Relaxed structures: Im-3m Li(111) on Pm-3m Ni3Ge(111)

1 cell of Li(111) on 1 of Ni3Ge(111), with [01-1] along [10-1]; the film is strained by +1.4% and +1.4% in the plane and −0.5% along its normal. The learned potential PET-MAD placed the film on the substrate, for up to three pairs of terminations. DFT then relaxed up to 6 Å on each side of the interface, with the rest of the substrate held and the rest of the film rigid, and the same atoms of each slab alone.

The interface (Ge6Li12Ni18), relaxed in r2SCAN+rVV10:
36
Lattice="4.9824 0 0 -2.4912 4.3149 0 0 0 35.84" pbc="T T F"
Ge 2.489 1.442 6.694
Ni 0.001 1.446 6.804
Ni -1.238 3.596 6.808
Ni 1.247 3.598 6.803
Ni 1.247 0.727 8.794
Ni 3.725 0.725 8.79
Ge 0.002 2.878 8.785
Ni 2.49 2.872 8.794
Ge 0 0.002 10.818
Ni 2.489 0.001 10.812
Ni 1.246 2.159 10.813
Ni 3.736 2.156 10.811
Ge 2.488 1.44 12.837
Ni 1.241 3.598 12.85
Ni -0.002 1.442 12.85
Ni -1.25 3.597 12.851
Ni 1.247 0.72 14.883
Ni 3.735 0.72 14.878
Ge -0.001 2.876 14.865
Ni 2.488 2.874 14.882
Ge 4.976 0.006 16.948
Ni 1.234 2.162 16.905
Ni 3.731 2.163 16.903
Ni -0.005 4.31 16.903
Li 2.484 1.42 18.835
Li -0.006 2.852 19.039
Li 2.493 4.267 19.753
Li 2.495 1.344 21.494
Li 0.001 2.775 22.011
Li 2.488 4.213 23.063
Li 2.488 1.325 24.297
Li -0.004 2.769 25.165
Li 2.485 4.211 26.288
Li 2.485 1.333 27.326
Li -0.012 2.777 27.975
Li 2.48 4.216 29.273

The strained slab of Im-3m Li(111) alone (Li12), relaxed in r2SCAN+rVV10:
12
Lattice="4.9824 0 0 -2.4912 4.3149 0 0 0 24" pbc="T T F"
Li 2.478 1.339 6.479
Li -0.014 2.777 7.676
Li 2.476 4.216 8.365
Li 2.477 1.336 9.472
Li -0.016 2.772 10.528
Li 2.476 4.208 11.441
Li 2.475 1.329 12.514
Li -0.017 2.773 13.383
Li 2.472 4.215 14.505
Li 2.472 1.337 15.543
Li -0.024 2.781 16.192
Li 2.467 4.22 17.49
